Relaxed point defects in TiTaC2 (I41/amd)

Each is one defect in a periodic cell, named by the atoms that it adds and removes. Nearby atoms may have rearranged, and its site needn't be the most stable one. Unless it was free, the lattice is the bulk crystal's, which may come from another functional.

One interstitial H atom (C8HTa4Ti4), relaxed in r2SCAN with the lattice free:
17
Lattice="2.1877 -2.194 -4.4112 -0.033 0.0249 -8.8514 4.4356 4.4402 0.004" pbc="T T T"
C 4.406 0.071 -11.058
Ta 2.21 -2.123 -8.863
C 2.209 0.052 -8.875
C 4.416 2.28 -8.855
Ti 0.088 0.092 -8.837
Ta 2.174 2.176 -8.849
Ti 4.38 2.307 -6.784
C -0.006 0.038 -6.675
Ta 2.23 0.028 -6.621
H 5.093 1.724 -5.109
Ti 2.205 2.228 -4.46
C 2.218 0.039 -4.409
C 4.398 2.293 -4.427
C 0.009 0.022 -2.22
Ti 2.24 0.023 -2.246
C 2.24 2.255 -2.249
Ta 4.43 2.272 -2.19
